Relaxed point defects in TlAl3Mo3O11 (P63mc)

Each is one defect in a periodic cell, named by the atoms that it adds and removes. Nearby atoms may have rearranged, and its site needn't be the most stable one. Unless it was free, the lattice is the bulk crystal's, which may come from another functional.

O in place of one Tl atom (Al18Mo18O67Tl5, charge -2, atomic moments summing to 0.7 μB), loosely relaxed in r2SCAN:
108
Lattice="8.4106 4.8559 0 0 9.7117 0 0 0 13.9953" pbc="T T T"
O 0.001 6.474 1.068
O 5.61 6.473 1.068
O 2.807 11.331 1.067
O 1.451 4.073 1.184
O 4.173 4.065 1.212
O 7.034 4.066 1.212
O 2.804 6.44 1.219
O 8.409 6.416 1.183
O 1.368 8.924 1.223
O 4.234 8.915 1.223
O 6.955 8.937 1.183
O 5.612 11.298 1.214
Al 0.002 0.018 2.297
Al 2.789 4.849 2.296
Al 5.616 9.705 2.296
O 1.255 0.731 3.525
Tl 5.607 3.246 3.541
O 2.803 3.405 3.523
O 1.543 5.583 3.525
O 4.091 5.598 3.519
O 7.152 5.585 3.523
Tl 2.796 8.087 3.534
O 8.382 8.15 3.484
O 5.612 8.263 3.526
O 6.864 10.436 3.523
O 4.321 10.457 3.522
O 8.409 13.085 3.522
Al 2.766 1.641 3.639
Al 5.641 6.499 3.638
Al 8.407 11.291 3.642
Al 0.001 0.031 4.812
Al 2.781 4.843 4.812
Al 5.629 9.699 4.813
O 2.797 1.624 5.528
O 5.61 6.48 5.527
O 8.408 11.325 5.529
O 0.001 1.573 5.939
O 1.446 4.074 5.936
O 4.173 4.069 5.911
O 7.037 4.072 5.905
O 2.807 6.439 5.906
O 1.369 8.93 5.911
O 4.238 8.919 5.908
O 6.961 8.934 5.949
O 5.61 11.295 5.908
Mo 4.063 2.345 6.984
Mo 1.534 2.353 6.977
Mo 0.002 5.012 6.98
Mo 5.61 5.021 6.981
Mo 1.26 7.199 6.984
Mo 4.343 7.204 6.98
Mo 6.873 7.205 6.979
Mo 2.801 9.875 6.981
Mo 7.145 12.058 6.981
O 5.602 3.239 8.072
O 2.801 8.093 8.074
O 8.406 8.093 8.07
O 2.801 3.272 8.221
O 1.429 5.644 8.225
O 4.177 5.648 8.213
O 7.035 5.644 8.219
O 5.6 8.126 8.219
O 1.377 10.504 8.218
O 4.233 10.495 8.215
O 6.983 10.509 8.222
O 8.402 12.987 8.218
Al 2.799 4.853 9.274
Al 8.409 4.855 9.272
Al 5.608 9.709 9.273
O 1.535 4.122 10.53
O 4.07 4.122 10.52
O 7.142 4.127 10.522
O 2.803 6.317 10.52
O 8.409 6.32 10.523
Tl 0.002 6.476 10.527
Tl 5.606 6.474 10.527
O 1.267 8.982 10.52
O 4.341 8.979 10.524
O 6.876 8.977 10.526
O 5.607 11.173 10.52
Tl 2.806 11.33 10.527
Al 0.001 3.236 10.648
Al 2.804 8.093 10.631
Al 5.608 12.948 10.629
Al 2.8 4.854 11.824
Al 8.409 4.861 11.824
Al 5.612 9.71 11.824
O 0.002 3.237 12.54
O 2.806 8.093 12.521
O 5.609 12.947 12.521
O 1.377 0.797 12.893
O 2.807 3.268 12.901
O 1.431 5.646 12.905
O 4.174 5.643 12.898
O 7.032 5.648 12.902
O 5.608 8.123 12.899
O 4.246 10.502 12.909
O 6.987 10.51 12.897
O 8.408 12.991 12.901
Mo 1.262 2.507 13.987
Mo 0.001 4.69 13.991
Mo 5.604 4.69 13.977
Mo 1.546 7.371 13.982
Mo 4.063 7.365 13.978
Mo 7.151 7.371 13.99
Mo 2.801 9.546 13.981
Mo 4.349 12.222 13.979
Mo 6.871 12.222 13.974

O in place of one Mo atom (Al18Mo17O67Tl6, charge -2), loosely relaxed in r2SCAN:
108
Lattice="8.4106 4.8559 0 0 9.7117 0 0 0 13.9953" pbc="T T T"
Mo 5.602 4.685 -0.001
Mo 7.369 7.24 0.022
Mo 1.557 7.39 0.004
Mo 6.83 12.208 0.014
Mo 0.154 4.68 0.076
Mo 2.819 9.595 0.079
O 5.647 6.502 1.028
O 7.022 8.88 1.137
O 8.396 11.316 1.099
O 1.438 4.225 1.18
O 2.83 6.469 1.223
O 5.599 11.286 1.231
O 7.027 13.753 1.244
O 4.183 4.106 1.253
O 8.222 6.351 1.29
O 1.373 8.892 1.276
O 4.263 8.901 1.252
O 2.9 11.277 1.273
Al 5.645 9.708 2.247
Al 2.829 4.894 2.276
Al 8.388 14.526 2.301
Al 2.818 11.321 3.145
Tl 0.038 3.196 3.502
O 2.799 3.39 3.476
O 1.549 5.591 3.535
O 4.079 5.592 3.541
O 5.633 8.24 3.519
O 1.272 10.444 3.495
O 4.352 10.432 3.509
O 6.892 10.423 3.516
Tl 5.587 12.921 3.542
O 7.136 5.559 3.58
Al 0.006 6.465 3.625
Al 5.618 6.47 3.649
Tl 2.815 8.118 3.566
O 0.003 8.236 3.551
Al 2.8 4.83 4.809
Al 0.016 9.719 4.825
Al 5.591 9.717 4.796
O 5.6 6.478 5.538
O 8.407 11.326 5.529
O 2.805 11.329 5.572
O 1.427 4.062 5.901
O 4.167 4.064 5.911
O 7.037 4.064 5.919
O 2.796 6.435 5.911
O 8.409 6.439 5.91
O 1.366 8.922 5.918
O 4.231 8.918 5.907
O 6.969 8.924 5.905
O 5.606 11.293 5.908
Mo 1.549 2.343 6.985
Mo 4.056 2.343 6.991
Mo 5.6 5.013 6.984
Mo 1.257 7.202 6.985
Mo 4.337 7.204 6.983
Mo 6.866 7.213 6.981
Mo 2.801 9.882 6.993
Mo 8.401 9.87 6.979
Mo 7.145 12.058 6.981
O 8.4 8.099 8.031
O 5.614 3.241 8.052
O 2.797 8.083 8.055
O 1.358 0.792 8.214
O 2.796 3.283 8.211
O 1.424 5.642 8.211
O 4.166 5.649 8.206
O 7.035 5.654 8.208
O 5.597 8.13 8.207
O 4.24 10.5 8.216
O 6.97 10.505 8.208
O 8.407 12.987 8.209
Al 2.792 4.858 9.3
Al 8.404 4.87 9.287
Al 5.593 9.714 9.312
O 4.08 4.142 10.491
O 2.797 6.329 10.53
O 1.249 8.972 10.518
O 4.331 8.98 10.545
O 6.855 8.987 10.494
O 5.595 11.177 10.545
O 7.13 13.825 10.511
O 1.53 4.118 10.561
O 8.389 6.327 10.551
Tl 5.599 6.497 10.554
Tl 8.399 11.305 10.573
Tl 2.78 1.651 10.656
Al 5.593 3.235 10.684
Al 2.794 8.104 10.689
Al 8.393 8.105 10.78
Al 8.356 14.499 11.816
Al 2.834 4.861 11.853
Al 5.629 9.709 11.891
O 5.594 3.247 12.538
O 2.805 8.139 12.554
O 8.118 8.437 12.566
O 2.99 3.347 12.878
O 7.023 5.611 12.878
O 1.47 5.687 12.904
O 4.198 5.687 12.905
O 5.622 8.104 12.944
O 8.404 12.953 12.915
O 1.312 10.29 12.965
O 4.22 10.494 12.957
O 6.977 10.57 12.951
O 0.879 1.973 13.087
Mo 4.233 2.57 13.983
Mo 4.102 7.397 13.976

O in place of one Mo atom (Al18Mo17O67Tl6, charge -4), loosely relaxed in r2SCAN:
108
Lattice="8.4106 4.8559 0 0 9.7117 0 0 0 13.9953" pbc="T T T"
Mo 4.081 7.4 0
Mo 0.159 4.559 0.062
Mo 7.346 7.297 0.061
O 0.809 2.77 0.152
O 5.576 6.483 1.079
O 8.384 11.353 1.079
O 4.174 4.096 1.235
O 1.345 8.907 1.232
O 4.241 8.936 1.218
O 6.995 8.911 1.199
O 2.918 11.267 1.248
O 5.597 11.283 1.219
O 2.858 6.53 1.264
O 6.99 13.684 1.266
O 1.396 4.503 1.407
O 8.011 6.251 1.406
Al 5.619 9.705 2.217
Al 2.854 4.934 2.289
Al 8.37 14.486 2.289
Al 2.816 11.324 3.09
Tl 0.08 3.191 3.404
O 2.823 3.386 3.489
O 4.104 5.586 3.549
Tl 2.827 8.13 3.521
O 0.02 8.221 3.548
O 5.626 8.241 3.519
O 1.284 10.432 3.488
O 4.35 10.438 3.501
O 6.89 10.431 3.519
Tl 5.587 12.911 3.522
O 7.128 5.512 3.638
O 1.594 5.641 3.637
Al 0.023 6.448 3.585
Al 5.642 6.468 3.587
Al 2.81 4.829 4.817
Al 0.028 9.72 4.816
Al 5.604 9.714 4.775
O 5.61 6.481 5.531
O 8.407 11.326 5.528
O 2.81 11.328 5.577
O 0.012 1.579 5.915
O 1.441 4.057 5.915
O 4.176 4.064 5.91
O 2.813 6.433 5.923
O 1.373 8.92 5.911
O 4.242 8.921 5.898
O 6.978 8.922 5.9
O 5.61 11.29 5.899
O 7.051 13.77 5.922
Mo 1.556 2.34 6.988
Mo 5.615 5.016 6.976
Mo 1.264 7.196 6.975
Mo 4.351 7.204 6.974
Mo 6.876 7.21 6.973
Mo 2.808 9.879 6.987
Mo 8.409 9.869 6.972
Mo 4.065 12.054 6.987
Mo 7.155 12.053 6.973
O 2.806 8.079 8.038
O 8.408 8.097 8.038
O 5.623 12.953 8.036
O 2.812 3.283 8.204
O 1.435 5.643 8.201
O 4.18 5.649 8.197
O 7.046 5.649 8.2
O 0.002 8.126 8.197
O 5.6 8.134 8.187
O 1.367 10.493 8.204
O 4.246 10.498 8.207
O 6.971 10.508 8.188
Al 2.81 4.855 9.297
Al 0.005 9.708 9.297
Al 5.585 9.725 9.302
O 6.85 8.995 10.405
O 0.011 1.463 10.509
O 1.544 4.117 10.509
O 4.102 4.144 10.475
O 2.812 6.319 10.509
O 1.267 8.945 10.477
O 4.337 8.972 10.525
O 5.613 11.183 10.524
O 7.15 13.831 10.509
Tl 5.634 6.492 10.617
Tl 8.408 11.302 10.617
Tl 2.774 1.638 10.737
Al 2.806 8.09 10.688
Al 8.39 8.107 10.69
Al 5.613 12.95 10.685
Al 2.832 4.84 11.855
Al 0.028 9.697 11.855
Al 5.668 9.678 11.893
O 8.082 8.285 12.401
O 5.609 3.245 12.518
O 2.797 8.089 12.523
O 2.981 3.297 12.83
O 1.441 10.341 12.828
O 1.473 5.634 12.9
O 7.071 5.619 12.902
O 4.199 5.67 12.898
O 5.615 8.094 12.938
O 4.257 10.494 12.925
O 7.012 10.514 12.938
O 8.403 12.955 12.898
Mo 4.246 2.552 13.962
Mo 5.611 4.68 13.99
Mo 1.549 7.366 13.991
Mo 2.717 9.622 13.961
Mo 6.843 12.192 13.992

O in place of one Mo atom (Al18Mo17O67Tl6, charge -1, atomic moments summing to 0.9 μB), loosely relaxed in r2SCAN:
108
Lattice="8.4106 4.8559 0 0 9.7117 0 0 0 13.9953" pbc="T T T"
Mo 5.592 4.668 0.012
Mo 7.378 7.232 0.024
Mo 1.569 7.378 0.009
Mo 0.161 4.664 0.07
Mo 2.815 9.583 0.067
O 5.656 6.48 1.014
O 7.029 8.872 1.126
O 8.395 11.319 1.068
O 1.446 4.221 1.177
O 2.841 6.472 1.22
O 4.27 8.904 1.243
O 5.63 11.296 1.179
O 7.029 13.755 1.232
O 4.165 4.119 1.25
O 8.234 6.347 1.287
O 1.375 8.886 1.268
O 2.929 11.301 1.273
Al 5.654 9.706 2.244
Al 2.819 4.91 2.298
Al 8.393 14.526 2.312
Al 2.822 11.331 3.192
Tl 0.038 3.201 3.512
O 2.801 3.401 3.48
O 1.546 5.602 3.541
O 4.081 5.6 3.545
O 5.638 8.243 3.514
O 1.277 10.445 3.492
O 4.364 10.44 3.493
O 6.896 10.432 3.501
O 7.137 5.56 3.578
Tl 2.819 8.121 3.573
O 0.002 8.238 3.551
Tl 5.591 12.931 3.556
Al 0.006 6.471 3.666
Al 5.621 6.475 3.674
Al 0.012 0.009 4.834
Al 2.802 4.839 4.823
Al 5.595 9.716 4.797
O 5.598 6.481 5.546
O 8.403 11.33 5.543
O 2.803 1.619 5.56
O 1.427 4.065 5.903
O 4.168 4.067 5.915
O 7.034 4.065 5.922
O 2.795 6.44 5.917
O 8.407 6.442 5.912
O 1.365 8.922 5.92
O 4.231 8.92 5.904
O 6.97 8.923 5.907
O 5.605 11.295 5.903
Mo 1.543 2.347 6.982
Mo 4.057 2.342 6.989
Mo 5.602 5.016 6.991
Mo 1.26 7.204 6.993
Mo 4.333 7.208 6.989
Mo 6.865 7.211 6.987
Mo 2.803 9.881 6.99
Mo 8.402 9.868 6.985
Mo 7.137 12.062 6.988
O 8.399 8.099 8.04
O 5.608 3.243 8.063
O 2.796 8.088 8.068
O 1.36 0.795 8.214
O 2.797 3.28 8.212
O 1.423 5.642 8.217
O 4.168 5.65 8.213
O 7.034 5.655 8.217
O 5.596 8.132 8.211
O 4.236 10.502 8.215
O 6.969 10.505 8.21
O 8.404 12.986 8.214
Al 2.793 4.854 9.289
Al 8.402 4.869 9.282
Al 5.592 9.714 9.305
O 4.072 4.138 10.514
O 2.799 6.333 10.526
Tl 5.605 6.5 10.542
O 1.242 8.969 10.522
O 4.326 8.986 10.548
O 6.85 8.987 10.497
O 5.589 11.172 10.546
Tl 8.392 11.304 10.544
O 7.122 13.822 10.523
Tl 2.765 1.632 10.592
O 1.531 4.122 10.566
O 8.384 6.325 10.561
Al 5.587 3.228 10.671
Al 2.792 8.107 10.674
Al 8.391 8.108 10.764
Al 2.825 4.904 11.821
Al 8.352 14.5 11.806
Al 5.622 9.708 11.876
O 2.812 8.131 12.558
O 8.13 8.425 12.566
O 5.591 12.901 12.557
O 2.977 3.37 12.891
O 7.015 5.587 12.898
O 1.476 5.684 12.905
O 4.206 5.67 12.91
O 5.619 8.106 12.936
O 6.975 10.562 12.948
O 8.397 12.942 12.92
O 1.315 10.277 12.952
O 4.202 10.515 12.964
O 0.905 1.956 13.091
Mo 4.131 2.578 13.974
Mo 4.123 7.397 13.972
Mo 6.869 12.19 13.992

O in place of one Mo atom (Al18Mo17O67Tl6, charge -3, atomic moments summing to 0.9 μB), loosely relaxed in r2SCAN:
108
Lattice="8.4106 4.8559 0 0 9.7117 0 0 0 13.9953" pbc="T T T"
O 0.833 2.757 0.07
Mo 0.179 4.606 0.053
Mo 7.315 7.256 0.053
O 5.593 6.483 1.049
O 8.395 11.34 1.05
O 7.01 8.903 1.148
O 4.168 4.093 1.233
O 2.839 6.504 1.249
O 1.344 8.914 1.233
O 4.248 8.924 1.216
O 2.919 11.266 1.248
O 5.61 11.283 1.217
O 7.002 13.715 1.25
O 1.383 4.455 1.377
O 8.047 6.289 1.377
Al 5.621 9.705 2.217
Al 2.854 4.926 2.3
Al 8.376 14.491 2.3
Al 2.821 11.321 3.099
Tl 0.069 3.199 3.457
O 2.812 3.386 3.481
O 4.1 5.586 3.549
Tl 2.827 8.128 3.525
O 0.017 8.225 3.549
O 5.638 8.238 3.511
O 1.278 10.441 3.481
O 4.356 10.435 3.497
O 6.9 10.423 3.511
Tl 5.589 12.912 3.525
O 7.134 5.528 3.621
O 1.584 5.627 3.621
Al 0.02 6.455 3.635
Al 5.635 6.467 3.635
Al 2.807 4.831 4.826
Al 0.024 9.722 4.826
Al 5.603 9.715 4.78
O 5.609 6.481 5.533
O 8.406 11.327 5.533
O 2.809 11.328 5.576
O 0.008 1.584 5.912
O 1.436 4.057 5.911
O 4.176 4.065 5.912
O 2.81 6.434 5.924
O 1.372 8.919 5.912
O 4.241 8.918 5.898
O 6.979 8.92 5.9
O 5.612 11.291 5.899
O 7.046 13.773 5.923
Mo 1.555 2.34 6.991
Mo 5.612 5.02 6.982
Mo 1.263 7.199 6.982
Mo 4.352 7.202 6.979
Mo 6.871 7.209 6.98
Mo 2.809 9.878 6.989
Mo 8.407 9.869 6.98
Mo 4.065 12.054 6.99
Mo 7.152 12.056 6.979
O 2.807 8.078 8.045
O 8.405 8.097 8.04
O 5.622 12.956 8.045
O 2.808 3.282 8.205
O 1.432 5.642 8.207
O 4.177 5.649 8.203
O 7.046 5.652 8.207
O 0.001 8.128 8.203
O 5.6 8.134 8.195
O 1.366 10.496 8.206
O 4.247 10.498 8.208
O 6.971 10.508 8.194
Al 2.805 4.852 9.297
Al 0.006 9.714 9.297
Al 5.588 9.724 9.305
O 6.854 8.993 10.421
O 0.014 1.468 10.529
O 1.54 4.112 10.529
O 4.099 4.139 10.48
O 2.809 6.314 10.517
O 1.27 8.95 10.481
O 4.341 8.97 10.531
O 5.617 11.181 10.531
O 7.152 13.836 10.517
Tl 5.624 6.489 10.593
Tl 8.407 11.311 10.592
Tl 2.786 1.632 10.71
Al 2.808 8.088 10.681
Al 8.39 8.107 10.707
Al 5.615 12.95 10.679
Al 2.842 4.833 11.844
Al 0.04 9.692 11.844
Al 5.667 9.678 11.888
O 8.038 8.309 12.44
O 5.605 3.243 12.522
O 2.797 8.094 12.524
O 2.977 3.293 12.838
O 1.442 10.346 12.836
O 1.465 5.623 12.901
O 7.078 5.632 12.902
O 4.194 5.665 12.897
O 5.611 8.082 12.939
O 4.262 10.49 12.933
O 7.021 10.525 12.939
O 8.405 12.961 12.897
Mo 4.244 2.544 13.962
Mo 5.596 4.675 13.986
Mo 1.551 7.385 13.987
Mo 4.076 7.398 13.988
Mo 2.722 9.624 13.962
Mo 6.845 12.197 13.988

Al in place of one O atom (Al19Mo18O65Tl6, charge +1, atomic moments summing to 1.8 μB), loosely relaxed in r2SCAN:
108
Lattice="8.4106 4.8559 0 0 9.7117 0 0 0 13.9953" pbc="T T T"
Mo 1.264 2.507 0.001
Mo 4.332 2.525 -0.001
Mo 5.601 4.707 -0.001
Mo 1.528 7.364 0
Mo 2.783 9.554 -0.001
O 2.797 1.623 1.099
O 5.603 6.481 1.088
O 8.403 11.331 1.089
O 1.427 4.064 1.223
O 4.169 4.074 1.22
O 7.031 4.073 1.22
O 2.792 6.442 1.22
O 8.408 6.443 1.223
O 1.359 8.92 1.22
O 4.224 8.914 1.205
O 6.984 8.917 1.209
O 5.607 11.309 1.204
Al 5.606 9.712 2.161
Al 2.793 4.864 2.28
Al 8.398 4.861 2.28
O 4.29 10.472 3.412
O 1.246 0.735 3.512
Tl 5.598 3.285 3.509
O 2.79 3.409 3.512
O 1.532 5.596 3.518
O 4.07 5.592 3.512
O 7.134 5.586 3.518
Tl 2.758 8.076 3.507
O 5.592 8.269 3.487
O 6.849 10.446 3.488
O 8.406 13.102 3.514
Al 2.762 1.642 3.586
Al 5.602 6.484 3.62
Tl 8.393 8.103 3.571
Al 8.4 11.33 3.623
Al 5.483 9.783 4.555
Al 2.818 4.851 4.797
Al 0.011 9.703 4.797
O 2.799 1.621 5.508
O 0.026 6.452 5.521
O 5.64 6.463 5.517
O 0.016 1.567 5.893
O 1.454 4.059 5.891
O 4.188 4.068 5.888
O 2.853 6.44 5.88
O 1.377 8.909 5.889
O 4.407 8.969 5.92
O 5.65 11.123 5.92
O 7.062 13.734 5.88
Mo 1.544 2.346 6.968
Mo 4.039 2.378 6.975
Mo 0.048 4.959 6.98
Mo 5.629 4.999 6.973
Mo 4.349 7.126 6.971
Mo 1.294 7.194 6.974
Mo 6.942 7.189 6.979
Mo 2.763 9.882 6.975
Mo 7.215 12.098 6.971
Al 5.715 9.649 7.051
O 2.822 8.083 8.026
O 5.623 12.941 8.027
O 0.021 3.225 8.075
O 2.805 3.276 8.229
O 4.202 5.648 8.218
O 7.047 5.611 8.215
O 1.468 5.659 8.212
O 0.015 8.106 8.215
O 5.614 8.205 8.226
O 4.396 10.411 8.16
O 1.372 10.501 8.229
O 6.917 10.46 8.224
Al 2.806 4.847 9.297
Al 0.009 9.713 9.297
Al 5.593 9.72 9.506
Tl 2.787 1.629 10.546
O 1.536 4.128 10.537
O 4.075 4.131 10.533
O 2.806 6.32 10.534
O 8.409 6.318 10.537
Tl 0.019 6.478 10.546
Tl 5.615 6.458 10.547
O 1.264 8.973 10.533
O 7.145 13.834 10.534
O 4.332 8.978 10.605
O 6.877 8.979 10.598
O 5.605 11.184 10.604
Al 0.007 3.233 10.675
Al 5.608 3.247 10.682
Al 2.796 8.089 10.683
Al 2.802 4.858 11.827
Al 8.408 4.856 11.827
Al 5.604 9.714 11.94
O 0.009 3.232 12.549
O 5.602 3.254 12.551
O 2.787 8.089 12.551
O 1.37 0.794 12.919
O 2.801 3.274 12.92
O 1.429 5.649 12.921
O 4.174 5.654 12.914
O 7.038 5.65 12.922
O 5.604 8.122 12.942
O 6.984 10.51 12.941
O 8.405 12.984 12.915
O 4.229 10.508 12.952
Mo 0.01 4.696 13.993
Mo 4.053 7.355 13.99
Mo 7.152 7.355 13.993
Mo 6.872 12.236 13.99

Al in place of one O atom (Al19Mo18O65Tl6, charge +3), loosely relaxed in r2SCAN:
108
Lattice="8.4106 4.8559 0 0 9.7117 0 0 0 13.9953" pbc="T T T"
Mo 4.344 2.519 0.024
Mo 5.617 4.695 0.011
Mo 1.547 7.356 0.011
Mo 4.071 7.366 0.013
Mo 2.794 9.546 0.023
Mo 6.871 12.215 0.013
Mo 1.281 2.497 0.073
Mo 0.007 4.704 0.053
Mo 7.144 7.354 0.053
O 0.003 6.475 1.148
O 5.608 6.473 1.149
O 4.183 4.073 1.221
O 2.813 6.441 1.219
O 1.368 8.909 1.221
O 4.234 8.921 1.222
O 6.973 8.923 1.245
O 2.814 11.325 1.162
O 5.605 11.296 1.222
O 7.042 13.767 1.219
O 1.438 4.069 1.256
O 8.409 6.432 1.256
Al 2.812 4.864 2.282
Al 5.597 9.718 2.295
Al 8.408 14.556 2.282
Al 2.787 1.628 3.523
Tl 5.6 3.234 3.535
O 2.816 3.404 3.508
O 1.546 5.605 3.515
O 4.07 5.593 3.503
O 7.133 5.57 3.516
Al 5.605 6.478 3.506
Tl 2.804 8.099 3.536
Tl 8.408 8.095 3.492
O 5.592 8.256 3.523
O 1.263 10.426 3.508
O 4.328 10.45 3.531
O 6.86 10.453 3.524
Al 8.406 11.331 3.505
O 8.405 13.102 3.503
Al 2.839 4.883 4.761
Al 5.574 9.73 4.79
Al 8.405 14.523 4.761
O 2.746 1.651 5.508
O 5.563 6.454 5.499
O 8.407 11.379 5.497
O 1.446 4.09 5.813
O 8.396 6.413 5.814
O 6.964 8.928 5.846
O 4.168 4.085 5.907
O 2.84 6.467 5.913
O 1.35 8.914 5.907
O 4.225 8.949 5.942
O 5.576 11.289 5.943
O 7.033 13.729 5.912
Mo 0.058 4.975 6.817
Mo 6.936 7.175 6.818
Mo 1.48 2.383 6.933
Mo 4.014 2.401 6.94
Mo 2.731 9.891 6.94
Mo 5.618 5.026 6.975
Mo 1.258 7.188 6.976
Mo 4.344 7.23 6.963
Mo 7.127 12.046 6.963
O 2.806 8.108 8.024
O 5.596 12.938 8.023
O 1.326 0.816 8.171
O 2.76 3.3 8.171
O 1.419 5.622 8.169
O 4.194 5.674 8.192
O 7.055 5.671 8.168
O 5.67 8.185 8.242
O 6.961 10.421 8.243
O 4.103 10.58 8.194
O 8.397 12.955 8.192
Al 7.346 8.708 8.783
Al 2.826 4.862 9.286
Al 0.006 9.689 9.286
Al 5.249 9.919 9.315
O 0.042 1.434 10.545
O 1.583 4.102 10.545
O 4.092 4.116 10.523
O 2.816 6.309 10.529
O 7.126 8.834 10.466
O 1.286 8.966 10.523
O 7.158 13.83 10.529
Tl 2.78 1.631 10.588
Tl 5.602 6.405 10.599
Tl 0.058 6.514 10.598
O 4.372 8.976 10.568
O 5.626 11.149 10.568
Al 2.81 8.075 10.698
Al 5.626 12.953 10.698
Al 0.21 3.116 10.942
Al 2.837 4.86 11.861
Al 0.013 9.681 11.861
Al 5.554 9.743 11.946
O 2.81 8.092 12.555
O 5.611 12.944 12.555
O 0.022 3.224 12.657
O 1.379 0.802 12.939
O 2.799 3.261 12.941
O 1.432 5.636 12.939
O 4.198 5.658 12.92
O 7.049 5.654 12.938
O 0.004 8.104 12.921
O 5.628 8.129 12.919
O 4.208 10.52 12.939
O 6.989 10.486 12.918

Al in place of one O atom (Al19Mo18O65Tl6, charge +2, atomic moments summing to 0.9 μB), loosely relaxed in r2SCAN:
108
Lattice="8.4106 4.8559 0 0 9.7117 0 0 0 13.9953" pbc="T T T"
Mo 1.265 2.507 0.007
Mo 4.331 2.523 0.006
Mo 0.01 4.697 0.001
Mo 5.602 4.711 0.004
Mo 1.526 7.362 0.005
Mo 4.057 7.353 0
Mo 7.151 7.356 0.002
Mo 2.783 9.555 0.006
Mo 6.876 12.233 0
O 2.795 1.623 1.119
O 5.604 6.482 1.104
O 8.404 11.329 1.103
O 1.427 4.064 1.225
O 4.171 4.074 1.222
O 7.031 4.072 1.223
O 2.793 6.443 1.222
O 8.408 6.444 1.225
O 1.36 8.92 1.223
O 4.224 8.913 1.207
O 6.985 8.917 1.213
O 5.608 11.309 1.207
Al 5.607 9.712 2.157
Al 2.794 4.865 2.271
Al 8.397 4.861 2.272
O 4.288 10.474 3.411
O 1.245 0.737 3.512
Al 2.759 1.644 3.528
Tl 5.605 3.284 3.486
O 2.788 3.409 3.512
O 1.532 5.593 3.519
O 4.07 5.589 3.517
O 7.137 5.589 3.52
Tl 2.762 8.073 3.486
O 5.589 8.27 3.494
O 6.847 10.449 3.494
O 8.409 13.105 3.518
Al 5.602 6.483 3.602
Tl 8.387 8.106 3.557
Al 8.401 11.331 3.6
Al 5.479 9.786 4.547
Al 2.812 4.85 4.776
Al 0.01 9.707 4.777
O 2.794 1.624 5.509
O 0.029 6.451 5.522
O 5.642 6.461 5.524
O 0.025 1.569 5.903
O 4.189 4.031 5.886
O 1.454 4.051 5.902
O 2.85 6.427 5.882
O 1.408 8.923 5.886
O 4.38 8.98 5.928
O 5.627 11.141 5.93
O 7.073 13.74 5.881
Mo 1.544 2.345 6.956
Mo 4.034 2.405 6.966
Mo 0.043 4.959 6.975
Mo 5.65 5.006 6.981
Mo 4.341 7.122 6.966
Mo 1.291 7.17 6.981
Mo 6.941 7.198 6.975
Al 5.707 9.654 7.042
Mo 2.739 9.873 6.966
Mo 7.22 12.103 6.966
O 2.816 8.085 8.016
O 5.621 12.941 8.017
O 0.03 3.221 8.061
O 4.342 10.443 8.133
O 2.833 3.258 8.216
O 1.467 5.646 8.213
O 4.203 5.638 8.208
O 7.06 5.618 8.214
O 0.024 8.111 8.208
O 5.6 8.22 8.214
O 1.401 10.486 8.217
O 6.898 10.464 8.213
Al 2.814 4.853 9.317
Al 0.008 9.706 9.317
Al 5.596 9.718 9.514
O 0.007 1.462 10.533
O 1.541 4.12 10.532
O 4.076 4.127 10.535
O 2.808 6.319 10.536
O 1.268 8.974 10.535
O 7.146 13.833 10.536
Tl 2.787 1.628 10.572
Tl 0.019 6.476 10.559
Tl 5.618 6.458 10.559
O 4.326 8.984 10.598
O 6.878 8.978 10.597
O 5.598 11.186 10.598
Al 0.009 3.233 10.69
Al 5.61 3.247 10.7
Al 2.797 8.086 10.7
Al 2.803 4.858 11.839
Al 8.41 4.856 11.84
Al 5.604 9.714 11.948
O 0.01 3.232 12.554
O 5.603 3.253 12.559
O 2.788 8.09 12.558
O 1.374 0.796 12.92
O 2.802 3.27 12.921
O 1.428 5.648 12.923
O 4.176 5.654 12.917
O 7.038 5.652 12.924
O 5.604 8.121 12.943
O 6.985 10.511 12.942
O 8.406 12.982 12.918
O 4.225 10.51 12.952
